Relaxed structures: Si/Si0.125Ge0.875 on Si(001)

Each layer is strained to the substrate's lattice, and an alloy is one quasirandom cell.

A superlattice of the two layers (Ge41Si55), relaxed in r2SCAN:
96
Lattice="7.682 0 0 0 7.682 0 0 0 33.5666" pbc="T T T"
Si 3.84 0.024 0.681
Si 0.006 3.842 0.689
Si 3.834 3.816 0.661
Si 0.001 7.681 0.7
Si 1.924 0.003 2.041
Si 5.757 0.003 2.039
Si 1.926 3.837 2.036
Si 5.755 3.838 2.024
Si 1.921 1.921 3.398
Si 5.761 1.923 3.394
Si 1.925 5.76 3.393
Si 5.757 5.758 3.389
Si -0.001 5.76 4.746
Si -0.001 1.922 4.753
Si 3.842 1.921 4.754
Si 3.842 5.76 4.753
Si 3.842 -0.001 6.11
Si 0 3.842 6.109
Si 3.841 3.841 6.111
Si 0 7.68 6.108
Si 1.92 -0.001 7.468
Si 5.762 -0.001 7.468
Si 1.92 3.841 7.467
Si 5.762 3.841 7.468
Si 1.921 1.921 8.826
Si 5.761 1.921 8.825
Si 1.921 5.76 8.826
Si 5.761 5.761 8.825
Si 0 1.922 10.182
Si 3.842 1.922 10.185
Si 0 5.76 10.182
Si 3.842 5.759 10.184
Si 0 0 11.536
Si 3.843 3.841 11.549
Si 7.68 3.841 11.541
Si 3.842 7.681 11.539
Si 1.916 3.842 12.9
Si 5.767 3.842 12.911
Si 1.919 7.68 12.892
Si 5.764 7.68 12.893
Si 1.914 1.916 14.249
Si 5.769 1.91 14.258
Si 1.914 5.766 14.256
Si 5.769 5.772 14.265
Si 0.005 1.891 15.618
Si 3.837 1.913 15.592
Si 0.005 5.791 15.628
Si 3.837 5.768 15.596
Si 0.025 0.007 17.017
Ge 3.813 0.001 17.006
Ge 0.001 3.836 16.992
Ge 3.84 3.84 16.98
Si 1.899 0.007 18.419
Ge 5.784 0.006 18.419
Ge 1.925 3.837 18.443
Ge 5.757 3.836 18.442
Ge 1.917 5.796 19.85
Ge 1.944 1.889 19.874
Ge 5.737 1.915 19.898
Ge 5.764 5.768 19.874
Ge 0.004 1.918 21.316
Si 3.835 1.914 21.312
Ge 0.005 5.765 21.323
Ge 3.835 5.769 21.314
Ge 3.84 0.029 22.745
Ge 3.836 3.813 22.74
Ge 0 0.006 22.775
Ge 0.004 3.836 22.77
Ge 1.929 0.009 24.213
Ge 5.753 0.009 24.212
Ge 1.925 3.832 24.219
Ge 5.757 3.833 24.218
Ge 1.943 1.917 25.685
Ge 5.74 1.913 25.69
Ge 1.92 5.766 25.655
Ge 5.762 5.77 25.66
Ge 0.004 1.889 27.127
Si 3.838 1.914 27.102
Ge 0.004 5.795 27.127
Ge 3.838 5.766 27.104
Ge 3.813 0.028 28.539
Ge 0 3.838 28.547
Ge 3.841 3.812 28.517
Si 0.025 0.006 28.569
Si 1.903 0.011 29.96
Ge 5.779 0.01 29.959
Ge 1.929 3.831 29.984
Ge 5.752 3.83 29.985
Ge 1.943 1.887 31.42
Ge 5.736 1.913 31.445
Ge 1.922 5.795 31.385
Ge 5.759 5.767 31.41
Ge 0.005 1.915 32.868
Si 3.834 1.908 32.86
Ge 0.005 5.766 32.859
Ge 3.834 5.772 32.859
